Relaxed structures from a DFT study of the hcp Ti(0001) / Si-terminated fluorite CoSi2(111) junction

They can include metastable forms and reference structures, such as a clean host or a free molecule. Learned potentials proposed many of the starting structures, and made any amorphous part.

The stack (Co28Si56Ti58), relaxed in r2SCAN under constraints:
142
Lattice="10.0571 0 0 -5.0285 8.7097 0 0 0 36" pbc="T T F"
Ti 3.352 0 6.5
Ti 8.381 0 6.5
Ti 0.838 1.452 6.5
Ti 5.867 1.452 6.5
Ti -1.676 2.903 6.5
Ti 3.352 2.903 6.5
Ti 0.838 4.355 6.5
Ti 5.867 4.355 6.5
Ti -1.676 5.806 6.5
Ti 3.352 5.806 6.5
Ti -4.19 7.258 6.5
Ti 0.838 7.258 6.5
Ti 0 0 8.839
Ti 5.029 0 8.839
Ti 2.514 1.452 8.839
Ti 7.543 1.452 8.839
Ti 0 2.903 8.839
Ti 5.029 2.903 8.839
Ti -2.514 4.355 8.839
Ti 2.514 4.355 8.839
Ti 0 5.806 8.839
Ti 5.029 5.806 8.839
Ti -2.514 7.258 8.839
Ti 2.514 7.258 8.839
Ti 8.421 0.001 11.207
Ti 3.321 0.054 11.166
Ti 5.849 1.485 11.208
Ti -1.614 2.905 11.166
Ti 5.886 4.327 11.203
Ti -1.658 5.835 11.204
Ti 3.324 5.752 11.166
Ti 0.819 7.223 11.209
Ti 5.833 7.257 11.203
Ti 0.871 1.438 11.308
Ti 3.35 2.937 11.309
Ti 0.812 4.337 11.309
Ti 7.515 1.489 13.423
Ti -2.509 4.347 13.4
Ti 5.019 5.807 13.397
Ti -2.507 7.267 13.395
Ti 2.568 7.267 13.422
Ti -0.015 8.663 13.421
Ti 2.658 1.537 13.732
Ti 0.008 2.742 13.731
Ti 5.036 3.092 13.655
Ti 2.376 4.436 13.73
Ti -0.166 5.715 13.664
Ti -4.863 8.614 13.656
Ti 8.415 0.145 15.648
Ti 5.734 1.404 15.648
Ti 0.955 7.166 15.647
Ti 8.034 2.985 15.683
Ti 3.601 6.074 15.684
Ti -1.565 8.362 15.68
Ti -3.344 5.802 15.977
Ti 1.033 1.117 16.114
Ti 3.555 3.234 16.113
Ti 0.466 4.359 16.115
Si 6.006 3.664 17.334
Si -1.133 6.265 17.329
Si 5.211 7.49 17.33
Si 6.713 0.001 17.62
Si 3.099 1.241 17.653
Si -0.46 2.51 17.654
Si 2.418 4.957 17.657
Co -1.88 4.213 18.046
Co 4.603 5.338 18.047
Co -2.693 7.868 18.044
Co 8.889 0.456 18.145
Co 5.232 1.656 18.146
Co 0.994 6.598 18.144
Co 1.686 2.902 18.209
Si 7.404 2.12 18.929
Si -3.342 5.806 18.921
Si 3.178 7.054 18.929
Si -0.494 8.245 18.928
Si 0.964 0.801 18.99
Si 3.867 3.327 18.991
Si 0.229 4.578 18.991
Si -1.918 4.161 20.424
Si 4.577 5.392 20.424
Si -2.633 7.861 20.423
Si 8.871 0.416 20.482
Si 5.272 1.657 20.483
Si 1.685 2.901 20.502
Si 0.968 6.631 20.482
Co 0.974 0.814 21.226
Co 7.43 2.08 21.192
Co 3.847 3.33 21.226
Co 0.233 4.561 21.226
Co -3.344 5.805 21.198
Co 3.128 7.046 21.193
Co -0.477 8.288 21.192
Si 1.683 8.708 21.944
Si 3.128 1.241 21.952
Si -0.476 2.48 21.952
Si 5.999 3.737 21.953
Si 2.398 4.983 21.952
Si -1.199 6.222 21.953
Si 5.277 7.455 21.953
Si 0.963 0.823 23.511
Si 7.428 2.067 23.511
Si 3.836 3.311 23.511
Si 0.245 4.555 23.511
Si -3.347 5.8 23.511
Si 3.118 7.044 23.511
Si -0.474 8.288 23.511
Co 3.118 1.237 24.255
Co -0.474 2.482 24.255
Co 5.991 3.726 24.255
Co 2.4 4.97 24.255
Co -1.192 6.214 24.255
Co 5.273 7.459 24.255
Co 1.681 8.703 24.255
Si 8.865 0.408 24.998
Si 5.273 1.652 24.998
Si 1.681 2.896 24.998
Si -1.91 4.141 24.998
Si 4.555 5.385 24.998
Si 0.963 6.629 24.998
Si -2.629 7.873 24.998
Si 3.118 1.237 26.555
Si -0.474 2.482 26.555
Si 5.991 3.726 26.555
Si 2.4 4.97 26.555
Si -1.192 6.214 26.555
Si 5.273 7.459 26.555
Si 1.681 8.703 26.555
Co 8.865 0.408 27.298
Co 5.273 1.652 27.298
Co 1.681 2.896 27.298
Co -1.91 4.141 27.298
Co 4.555 5.385 27.298
Co 0.963 6.629 27.298
Co -2.629 7.873 27.298
Si 0.963 0.823 28.042
Si 7.428 2.067 28.042
Si 3.836 3.311 28.042
Si 0.245 4.555 28.042
Si -3.347 5.8 28.042
Si 3.118 7.044 28.042
Si -0.474 8.288 28.042

The stack (Co28Si56Ti58), relaxed in r2SCAN under constraints:
142
Lattice="10.0571 0 0 -5.0285 8.7097 0 0 0 36" pbc="T T F"
Ti 3.352 0 6.5
Ti 8.381 0 6.5
Ti 0.838 1.452 6.5
Ti 5.867 1.452 6.5
Ti -1.676 2.903 6.5
Ti 3.352 2.903 6.5
Ti 0.838 4.355 6.5
Ti 5.867 4.355 6.5
Ti -1.676 5.806 6.5
Ti 3.352 5.806 6.5
Ti -4.19 7.258 6.5
Ti 0.838 7.258 6.5
Ti 0 0 8.839
Ti 5.029 0 8.839
Ti 2.514 1.452 8.839
Ti 7.543 1.452 8.839
Ti 0 2.903 8.839
Ti 5.029 2.903 8.839
Ti -2.514 4.355 8.839
Ti 2.514 4.355 8.839
Ti 0 5.806 8.839
Ti 5.029 5.806 8.839
Ti -2.514 7.258 8.839
Ti 2.514 7.258 8.839
Ti 5.844 1.394 11.165
Ti 0.863 1.473 11.204
Ti 3.334 2.861 11.212
Ti 8.347 2.895 11.202
Ti 0.81 4.408 11.165
Ti 5.907 4.353 11.205
Ti 3.339 5.835 11.208
Ti -4.127 7.255 11.168
Ti 3.375 8.681 11.203
Ti -1.638 5.789 11.307
Ti 0.838 7.288 11.31
Ti -1.699 8.69 11.308
Ti 7.529 1.447 13.402
Ti 0.011 2.909 13.385
Ti 5.089 2.905 13.422
Ti 2.504 4.299 13.421
Ti 5.007 5.834 13.424
Ti -5.026 8.705 13.406
Ti -2.346 4.26 13.645
Ti 2.532 7.437 13.65
Ti 4.899 0.079 13.729
Ti 2.346 1.351 13.681
Ti 0.151 5.885 13.735
Ti -2.495 7.091 13.73
Ti 3.48 2.805 15.648
Ti 5.917 4.494 15.647
Ti 3.232 5.747 15.649
Ti 6.113 1.714 15.695
Ti 0.958 3.987 15.674
Ti 5.533 7.338 15.679
Ti -0.817 1.42 15.978
Ti -1.465 5.453 16.112
Ti 1.06 7.579 16.112
Ti -2.024 8.697 16.119
Si 1.402 1.889 17.322
Si 7.746 3.113 17.331
Si 3.511 7.999 17.341
Si 4.221 4.336 17.621
Si 0.606 5.576 17.647
Si -2.959 6.843 17.65
Si 4.952 0.578 17.666
Co -0.157 3.492 18.04
Co -4.373 8.548 18.047
Co 7.136 0.963 18.05
Co 3.531 2.222 18.142
Co 6.396 4.788 18.147
Co 2.738 5.991 18.147
Co -0.81 7.233 18.208
Si -0.807 1.43 18.921
Si 5.713 2.677 18.932
Si 2.041 3.869 18.926
Si 4.911 6.453 18.929
Si 2.763 0.202 18.99
Si -1.528 5.134 18.989
Si 1.372 7.659 18.992
Si 7.113 1.014 20.425
Si -0.096 3.482 20.421
Si -4.409 8.493 20.425
Si 3.505 2.252 20.481
Si 6.379 4.747 20.484
Si 2.781 5.988 20.484
Si -0.808 7.232 20.502
Co 2.769 0.182 21.226
Co -0.808 1.427 21.198
Co 5.664 2.668 21.195
Co 2.059 3.909 21.191
Co -1.518 5.145 21.226
Co 4.938 6.412 21.192
Co 1.355 7.66 21.227
Si 4.219 4.33 21.944
Si 4.935 0.604 21.953
Si 1.338 1.843 21.953
Si 7.814 3.076 21.954
Si 0.636 5.572 21.952
Si -2.968 6.811 21.953
Si 3.507 8.068 21.953
Si 2.785 0.172 23.512
Si -0.807 1.416 23.512
Si 5.659 2.66 23.512
Si 2.067 3.905 23.512
Si -1.525 5.149 23.512
Si 4.94 6.393 23.512
Si 1.348 7.637 23.512
Co 4.94 0.587 24.255
Co 1.348 1.831 24.255
Co 7.814 3.075 24.255
Co 4.222 4.319 24.255
Co 0.63 5.564 24.255
Co -2.962 6.808 24.255
Co 3.503 8.052 24.255
Si 7.095 1.001 24.998
Si 3.503 2.246 24.998
Si -0.088 3.49 24.998
Si 6.377 4.734 24.998
Si 2.785 5.978 24.998
Si -0.807 7.223 24.998
Si -4.398 8.467 24.998
Si 4.94 0.587 26.556
Si 1.348 1.831 26.556
Si 7.814 3.075 26.556
Si 4.222 4.319 26.556
Si 0.63 5.564 26.556
Si -2.962 6.808 26.556
Si 3.503 8.052 26.556
Co 7.095 1.001 27.299
Co 3.503 2.246 27.299
Co -0.088 3.49 27.299
Co 6.377 4.734 27.299
Co 2.785 5.978 27.299
Co -0.807 7.223 27.299
Co -4.398 8.467 27.299
Si 2.785 0.172 28.042
Si -0.807 1.416 28.042
Si 5.659 2.66 28.042
Si 2.067 3.905 28.042
Si -1.525 5.149 28.042
Si 4.94 6.393 28.042
Si 1.348 7.637 28.042

The stack (Co28Si56Ti60), relaxed in r2SCAN under constraints:
144
Lattice="10.0571 0 0 -5.0285 8.7097 0 0 0 36" pbc="T T F"
Ti 3.352 0 6.5
Ti 8.381 0 6.5
Ti 0.838 1.452 6.5
Ti 5.867 1.452 6.5
Ti -1.676 2.903 6.5
Ti 3.352 2.903 6.5
Ti 0.838 4.355 6.5
Ti 5.867 4.355 6.5
Ti -1.676 5.806 6.5
Ti 3.352 5.806 6.5
Ti -4.19 7.258 6.5
Ti 0.838 7.258 6.5
Ti 0 0 8.839
Ti 5.029 0 8.839
Ti 2.514 1.452 8.839
Ti 7.543 1.452 8.839
Ti 0 2.903 8.839
Ti 5.029 2.903 8.839
Ti -2.514 4.355 8.839
Ti 2.514 4.355 8.839
Ti 0 5.806 8.839
Ti 5.029 5.806 8.839
Ti -2.514 7.258 8.839
Ti 2.514 7.258 8.839
Ti 5.802 4.336 11.135
Ti 0.856 4.424 11.134
Ti 3.353 5.808 11.129
Ti 3.403 8.662 11.133
Ti 0.883 1.414 11.175
Ti 5.809 1.433 11.176
Ti -1.665 5.867 11.177
Ti 3.353 0.001 11.269
Ti 3.309 2.845 11.348
Ti -1.675 2.906 11.3
Ti -4.114 7.253 11.348
Ti 0.808 7.329 11.35
Ti 7.398 1.236 13.32
Ti 0.266 2.89 13.32
Ti -2.628 4.59 13.325
Ti 2.506 4.449 13.512
Ti 4.96 5.754 13.512
Ti 2.601 7.226 13.512
Ti 9.874 0.157 13.58
Ti 5.254 2.988 13.582
Ti -0.04 5.572 13.581
Ti 4.91 0.252 13.777
Ti 2.359 1.226 13.78
Ti -2.237 7.239 13.78
Ti -1.668 2.901 15.037
Ti 3.551 2.933 15.687
Ti 0.765 7.079 15.685
Ti 5.749 7.421 15.686
Ti 7.751 0.14 15.796
Ti 1.044 3.745 15.795
Ti 6.301 4.847 15.797
Ti 3.356 5.811 15.826
Ti 3.357 0.005 16.297
Ti 0.034 1.197 16.367
Ti 6.058 2.295 16.366
Ti -1.042 5.23 16.37
Si -1.669 2.907 17.607
Si 5.582 0.256 17.68
Si 2.03 1.806 17.685
Si 4.744 4.141 17.75
Si 1.218 5.446 17.747
Si -2.566 6.664 17.681
Si 4.111 7.848 17.749
Co 7.713 0.829 18.323
Co 4.149 2.007 18.293
Co 0.47 3.364 18.324
Co 6.923 4.533 18.323
Co -0.331 7.03 18.292
Co -3.799 8.397 18.295
Co 3.359 5.812 18.405
Si 3.36 0.004 19.171
Si -0.224 1.286 19.163
Si 6.26 2.468 19.163
Si 2.654 3.721 19.161
Si -0.987 4.971 19.163
Si 5.522 6.246 19.161
Si 1.901 7.468 19.16
Si 4.09 2.064 20.647
Si -0.254 7.051 20.646
Si -3.82 8.319 20.647
Si 7.675 0.836 20.662
Si 0.479 3.328 20.662
Si 6.947 4.559 20.662
Si 3.357 5.811 20.725
Co 3.357 0.005 21.422
Co -0.231 1.25 21.419
Co 6.229 2.489 21.419
Co 2.645 3.725 21.41
Co -0.956 4.985 21.419
Co 5.519 6.238 21.41
Co 1.906 7.471 21.409
Si 5.507 0.419 22.16
Si 1.921 1.661 22.16
Si -1.673 2.908 22.165
Si 4.797 4.155 22.159
Si 1.201 5.39 22.16
Si -2.39 6.644 22.16
Si 4.068 7.887 22.159
Si 3.354 0.001 23.72
Si -0.238 1.245 23.72
Si 6.227 2.49 23.72
Si 2.635 3.734 23.72
Si -0.956 4.978 23.72
Si 5.509 6.222 23.72
Si 1.917 7.466 23.72
Co 5.509 0.416 24.463
Co 1.917 1.66 24.463
Co -1.675 2.904 24.463
Co 4.79 4.149 24.463
Co 1.199 5.393 24.463
Co -2.393 6.637 24.463
Co 4.072 7.881 24.463
Si 7.664 0.831 25.206
Si 4.072 2.075 25.206
Si 0.48 3.319 25.206
Si 6.946 4.563 25.206
Si 3.354 5.807 25.206
Si -0.238 7.052 25.206
Si -3.83 8.296 25.206
Si 5.509 0.416 26.763
Si 1.917 1.66 26.763
Si -1.675 2.904 26.763
Si 4.79 4.149 26.763
Si 1.199 5.393 26.763
Si -2.393 6.637 26.763
Si 4.072 7.881 26.763
Co 7.664 0.831 27.507
Co 4.072 2.075 27.507
Co 0.48 3.319 27.507
Co 6.946 4.563 27.507
Co 3.354 5.807 27.507
Co -0.238 7.052 27.507
Co -3.83 8.296 27.507
Si 3.354 0.001 28.25
Si -0.238 1.245 28.25
Si 6.227 2.49 28.25
Si 2.635 3.734 28.25
Si -0.956 4.978 28.25
Si 5.509 6.222 28.25
Si 1.917 7.466 28.25

The stack (Co28Si56Ti59), relaxed in r2SCAN under constraints:
143
Lattice="10.0571 0 0 -5.0285 8.7097 0 0 0 36" pbc="T T F"
Ti 3.352 0 6.5
Ti 8.381 0 6.5
Ti 0.838 1.452 6.5
Ti 5.867 1.452 6.5
Ti -1.676 2.903 6.5
Ti 3.352 2.903 6.5
Ti 0.838 4.355 6.5
Ti 5.867 4.355 6.5
Ti -1.676 5.806 6.5
Ti 3.352 5.806 6.5
Ti -4.19 7.258 6.5
Ti 0.838 7.258 6.5
Ti 0 0 8.839
Ti 5.029 0 8.839
Ti 2.514 1.452 8.839
Ti 7.543 1.452 8.839
Ti 0 2.903 8.839
Ti 5.029 2.903 8.839
Ti -2.514 4.355 8.839
Ti 2.514 4.355 8.839
Ti 0 5.806 8.839
Ti 5.029 5.806 8.839
Ti -2.514 7.258 8.839
Ti 2.514 7.258 8.839
Ti 8.381 0.001 11.212
Ti 5.85 1.434 11.152
Ti 0.831 1.476 11.152
Ti 3.352 2.904 11.178
Ti 8.361 2.915 11.23
Ti 3.377 5.801 11.151
Ti 0.838 7.237 11.229
Ti -4.173 7.271 11.23
Ti 0.782 4.407 11.263
Ti 5.938 4.379 11.261
Ti -1.678 5.807 11.316
Ti -1.692 8.637 11.261
Ti 0.017 0 13.447
Ti 7.536 1.469 13.447
Ti 2.504 7.24 13.443
Ti 5.183 0.115 13.526
Ti 2.525 1.409 13.453
Ti 0.024 2.717 13.524
Ti 5.064 2.933 13.455
Ti 2.476 4.369 13.454
Ti 4.856 5.882 13.526
Ti -2.273 4.251 13.813
Ti -0.029 6.069 13.808
Ti -2.727 7.107 13.814
Ti 1.22 0.922 15.7
Ti 6.143 2.052 15.702
Ti 3.354 2.906 15.712
Ti 0.649 4.089 15.685
Ti 5.729 4.659 15.689
Ti 2.704 5.747 15.703
Ti -1.342 8.686 15.687
Ti 1.323 8.192 16.149
Ti -1.109 2.031 16.15
Ti -1.673 5.812 16.211
Ti 4.829 7.213 16.151
Si 7.545 3.724 17.496
Si 0.558 6.129 17.495
Si -3.06 7.586 17.496
Si 8.386 0.006 17.65
Si 4.787 1.212 17.678
Si 1.174 2.52 17.675
Si 4.112 4.998 17.679
Co 0.471 0.442 18.217
Co 6.939 1.644 18.218
Co 3.359 2.911 18.246
Co -0.327 4.134 18.159
Co 6.262 5.488 18.16
Co 2.663 6.645 18.218
Co -0.891 7.815 18.16
Si 2.649 0.799 19.025
Si 5.541 3.351 19.025
Si 1.884 4.579 19.025
Si -1.67 5.812 19.044
Si -0.98 2.087 19.054
Si 4.815 7.079 19.054
Si 1.211 8.273 19.054
Si -0.255 4.156 20.524
Si 6.242 5.413 20.525
Si -0.947 7.867 20.524
Si 0.481 0.423 20.552
Si 6.947 1.661 20.553
Si 3.356 2.909 20.583
Si 2.641 6.642 20.553
Co 2.649 0.828 21.281
Co -0.953 2.085 21.301
Co 5.511 3.338 21.282
Co 1.906 4.562 21.281
Co -1.673 5.812 21.3
Co 4.796 7.052 21.301
Co 1.195 8.3 21.302
Si 8.382 0.006 22.04
Si 4.795 1.258 22.034
Si 1.204 2.487 22.034
Si 7.663 3.741 22.037
Si 4.063 4.982 22.034
Si 0.479 6.224 22.037
Si -3.108 7.471 22.037
Si 2.632 0.831 23.596
Si -0.96 2.075 23.596
Si 5.505 3.319 23.596
Si 1.914 4.564 23.596
Si -1.678 5.808 23.596
Si 4.787 7.052 23.596
Si 1.195 8.296 23.596
Co 8.379 0.001 24.339
Co 4.787 1.246 24.339
Co 1.195 2.49 24.339
Co 7.661 3.734 24.339
Co 4.069 4.978 24.339
Co 0.477 6.223 24.339
Co -3.115 7.467 24.339
Si 0.477 0.416 25.083
Si 6.942 1.66 25.083
Si 3.35 2.905 25.083
Si -0.241 4.149 25.083
Si 6.224 5.393 25.083
Si 2.632 6.637 25.083
Si -0.96 7.881 25.083
Si 8.379 0.001 26.64
Si 4.787 1.246 26.64
Si 1.195 2.49 26.64
Si 7.661 3.734 26.64
Si 4.069 4.978 26.64
Si 0.477 6.223 26.64
Si -3.115 7.467 26.64
Co 0.477 0.416 27.383
Co 6.942 1.66 27.383
Co 3.35 2.905 27.383
Co -0.241 4.149 27.383
Co 6.224 5.393 27.383
Co 2.632 6.637 27.383
Co -0.96 7.881 27.383
Si 2.632 0.831 28.127
Si -0.96 2.075 28.127
Si 5.505 3.319 28.127
Si 1.914 4.564 28.127
Si -1.678 5.808 28.127
Si 4.787 7.052 28.127
Si 1.195 8.296 28.127

The stack (Co28Si56Ti57), relaxed in r2SCAN under constraints:
141
Lattice="10.0571 0 0 -5.0285 8.7097 0 0 0 36" pbc="T T F"
Ti 3.352 0 6.5
Ti 8.381 0 6.5
Ti 0.838 1.452 6.5
Ti 5.867 1.452 6.5
Ti -1.676 2.903 6.5
Ti 3.352 2.903 6.5
Ti 0.838 4.355 6.5
Ti 5.867 4.355 6.5
Ti -1.676 5.806 6.5
Ti 3.352 5.806 6.5
Ti -4.19 7.258 6.5
Ti 0.838 7.258 6.5
Ti 0 0 8.839
Ti 5.029 0 8.839
Ti 2.514 1.452 8.839
Ti 7.543 1.452 8.839
Ti 0 2.903 8.839
Ti 5.029 2.903 8.839
Ti -2.514 4.355 8.839
Ti 2.514 4.355 8.839
Ti 0 5.806 8.839
Ti 5.029 5.806 8.839
Ti -2.514 7.258 8.839
Ti 2.514 7.258 8.839
Ti 0.696 1.474 11.193
Ti 3.431 3.044 11.191
Ti 0.92 4.221 11.192
Ti 5.922 4.222 11.195
Ti -1.789 5.722 11.23
Ti 3.195 5.807 11.191
Ti -4.206 7.403 11.228
Ti 0.928 7.375 11.194
Ti -1.543 8.657 11.226
Ti 5.785 1.467 11.292
Ti -1.622 2.971 11.292
Ti 3.383 8.634 11.292
Ti 2.362 1.623 13.226
Ti 4.967 5.595 13.226
Ti 0.229 5.862 13.228
Ti -2.508 7.267 13.301
Ti 7.546 1.457 13.545
Ti 2.519 4.359 13.524
Ti 0.096 0.379 13.697
Ti 7.178 4.256 13.699
Ti 0.28 8.446 13.703
Ti 4.773 2.524 13.913
Ti -0.2 3.324 13.91
Ti 2.982 7.233 13.915
Ti 3.163 0.091 15.402
Ti -1.503 5.943 15.399
Ti 5.897 7.058 15.399
Ti 1.627 2.301 15.863
Ti 4.76 4.62 15.864
Ti 1.18 6.168 15.863
Ti 8.736 0.163 16.047
Ti 5.832 1.085 16.048
Ti 8.084 3.139 16.048
Si 3.962 2.635 17.127
Si 0.305 3.982 17.129
Si 3.301 6.477 17.124
Si 1.086 0.213 17.297
Si 6.838 5.198 17.299
Si -0.355 7.686 17.296
Si 7.551 1.462 17.776
Co 2.524 4.365 17.76
Co 3.253 0.656 17.896
Co -1.054 5.589 17.896
Co 5.37 6.851 17.895
Co -0.333 1.895 17.983
Co 6.091 3.127 17.983
Co 1.811 8.074 17.982
Si 1.82 2.328 18.735
Si 4.64 4.774 18.735
Si 1.111 5.994 18.735
Si -2.505 7.269 18.723
Si 5.334 1.039 18.812
Si -1.762 3.595 18.812
Si 3.999 8.461 18.812
Si 2.523 4.365 20.178
Si 3.228 0.637 20.263
Si -0.338 1.89 20.294
Si 6.096 3.127 20.294
Si -1.059 5.619 20.262
Si 5.399 6.841 20.262
Si 1.808 8.08 20.293
Co 5.389 1.034 21.035
Co 1.819 2.309 21.005
Co -1.797 3.55 21.035
Co 4.655 4.786 21.005
Co 1.092 6.003 21.005
Co -2.507 7.269 20.996
Co 3.975 8.515 21.035
Si 1.099 0.227 21.761
Si 7.55 1.463 21.767
Si 3.958 2.71 21.763
Si 0.368 3.949 21.763
Si 6.815 5.205 21.762
Si 3.236 6.439 21.763
Si -0.353 7.667 21.761
Si 5.392 1.045 23.323
Si 1.801 2.289 23.323
Si -1.791 3.533 23.323
Si 4.674 4.777 23.323
Si 1.082 6.021 23.323
Si -2.51 7.266 23.323
Si 3.956 8.51 23.323
Co 1.082 0.215 24.066
Co 7.548 1.459 24.066
Co 3.956 2.704 24.066
Co 0.364 3.948 24.066
Co 6.829 5.192 24.066
Co 3.237 6.436 24.066
Co -0.354 7.68 24.066
Si 3.237 0.63 24.809
Si -0.354 1.874 24.809
Si 6.111 3.118 24.809
Si 2.519 4.363 24.809
Si -1.073 5.607 24.809
Si 5.392 6.851 24.809
Si 1.801 8.095 24.809
Si 1.082 0.215 26.366
Si 7.548 1.459 26.366
Si 3.956 2.704 26.366
Si 0.364 3.948 26.366
Si 6.829 5.192 26.366
Si 3.237 6.436 26.366
Si -0.354 7.68 26.366
Co 3.237 0.63 27.11
Co -0.354 1.874 27.11
Co 6.111 3.118 27.11
Co 2.519 4.363 27.11
Co -1.073 5.607 27.11
Co 5.392 6.851 27.11
Co 1.801 8.095 27.11
Si 5.392 1.045 27.853
Si 1.801 2.289 27.853
Si -1.791 3.533 27.853
Si 4.674 4.777 27.853
Si 1.082 6.021 27.853
Si -2.51 7.266 27.853
Si 3.956 8.51 27.853

The stack (Co28Si56Ti60), relaxed in r2SCAN under constraints:
144
Lattice="10.0571 0 0 -5.0285 8.7097 0 0 0 36" pbc="T T F"
Ti 3.352 0 6.5
Ti 8.381 0 6.5
Ti 0.838 1.452 6.5
Ti 5.867 1.452 6.5
Ti -1.676 2.903 6.5
Ti 3.352 2.903 6.5
Ti 0.838 4.355 6.5
Ti 5.867 4.355 6.5
Ti -1.676 5.806 6.5
Ti 3.352 5.806 6.5
Ti -4.19 7.258 6.5
Ti 0.838 7.258 6.5
Ti 0 0 8.839
Ti 5.029 0 8.839
Ti 2.514 1.452 8.839
Ti 7.543 1.452 8.839
Ti 0 2.903 8.839
Ti 5.029 2.903 8.839
Ti -2.514 4.355 8.839
Ti 2.514 4.355 8.839
Ti 0 5.806 8.839
Ti 5.029 5.806 8.839
Ti -2.514 7.258 8.839
Ti 2.514 7.258 8.839
Ti 8.374 0.023 11.171
Ti 0.8 1.525 11.195
Ti 5.854 1.47 11.185
Ti 3.435 2.901 11.195
Ti 0.83 4.336 11.187
Ti 3.377 5.803 11.172
Ti 0.824 7.241 11.173
Ti -4.169 7.261 11.187
Ti -1.72 8.641 11.195
Ti -1.669 2.972 11.318
Ti 5.922 4.317 11.317
Ti -1.738 5.78 11.318
Ti 5.048 0.136 13.426
Ti 2.517 1.454 13.394
Ti 2.393 4.308 13.428
Ti 2.52 7.259 13.42
Ti -4.92 8.629 13.429
Ti 7.594 1.484 13.538
Ti 5.033 5.744 13.547
Ti -0.051 5.835 13.54
Ti -0.045 2.902 13.702
Ti 5.057 2.946 13.702
Ti -2.485 7.22 13.704
Ti -2.51 4.357 14.128
Ti 3.106 5.726 15.611
Ti 0.893 7.521 15.603
Ti 3.554 8.542 15.607
Ti 3.527 0.242 15.76
Ti 0.964 1.193 15.761
Ti 3.071 2.937 15.759
Ti 6.244 1.511 15.878
Ti 0.613 4.649 15.874
Ti 5.735 6.92 15.877
Ti -1.29 2.735 16.404
Ti 5.536 4.119 16.403
Ti -1.709 6.227 16.403
Si 4.589 1.898 17.757
Si 1.109 3.027 17.757
Si -3.157 8.157 17.758
Si 8.082 0.683 17.861
Si -2.506 4.361 17.943
Si 4.102 5.742 17.861
Si 0.417 6.657 17.857
Co 0.27 0.999 18.321
Co 3.255 3.64 18.32
Co -0.98 8.443 18.318
Co 2.524 7.265 18.365
Co 6.722 2.361 18.453
Co -0.358 4.642 18.452
Co 6.235 6.079 18.452
Si 6.098 0.22 19.237
Si 2.524 1.458 19.159
Si 1.808 5.171 19.236
Si 4.696 7.69 19.237
Si -1.114 2.644 19.263
Si 5.37 4.015 19.263
Si -1.712 6.423 19.262
Si 0.359 1.034 20.717
Si 3.239 3.543 20.717
Si 2.523 7.263 20.717
Si -1.057 8.503 20.716
Si 6.808 2.294 20.769
Si -0.345 4.749 20.768
Si 6.134 6.036 20.768
Co 2.523 1.457 21.422
Co 6.112 0.21 21.492
Co -1.071 2.676 21.503
Co 5.375 3.959 21.503
Co 1.807 5.189 21.491
Co -1.765 6.446 21.502
Co 4.677 7.681 21.492
Si 8.263 0.613 22.235
Si 4.663 1.871 22.23
Si 1.092 3.105 22.23
Si -2.507 4.36 22.235
Si 3.948 5.615 22.235
Si 0.38 6.852 22.235
Si -3.22 8.105 22.229
Si 6.111 0.208 23.792
Si 2.519 1.452 23.792
Si -1.073 2.696 23.792
Si 5.392 3.94 23.792
Si 1.801 5.185 23.792
Si -1.791 6.429 23.792
Si 4.674 7.673 23.792
Co 8.266 0.622 24.536
Co 4.674 1.867 24.536
Co 1.082 3.111 24.536
Co -2.51 4.355 24.536
Co 3.956 5.599 24.536
Co 0.364 6.844 24.536
Co -3.228 8.088 24.536
Si 0.364 1.037 25.279
Si 6.829 2.281 25.279
Si 3.237 3.526 25.279
Si -0.354 4.77 25.279
Si 6.111 6.014 25.279
Si 2.519 7.258 25.279
Si -1.073 8.503 25.279
Si 8.266 0.622 26.836
Si 4.674 1.867 26.836
Si 1.082 3.111 26.836
Si -2.51 4.355 26.836
Si 3.956 5.599 26.836
Si 0.364 6.844 26.836
Si -3.228 8.088 26.836
Co 0.364 1.037 27.579
Co 6.829 2.281 27.579
Co 3.237 3.526 27.579
Co -0.354 4.77 27.579
Co 6.111 6.014 27.579
Co 2.519 7.258 27.579
Co -1.073 8.503 27.579
Si 6.111 0.208 28.323
Si 2.519 1.452 28.323
Si -1.073 2.696 28.323
Si 5.392 3.94 28.323
Si 1.801 5.185 28.323
Si -1.791 6.429 28.323
Si 4.674 7.673 28.323
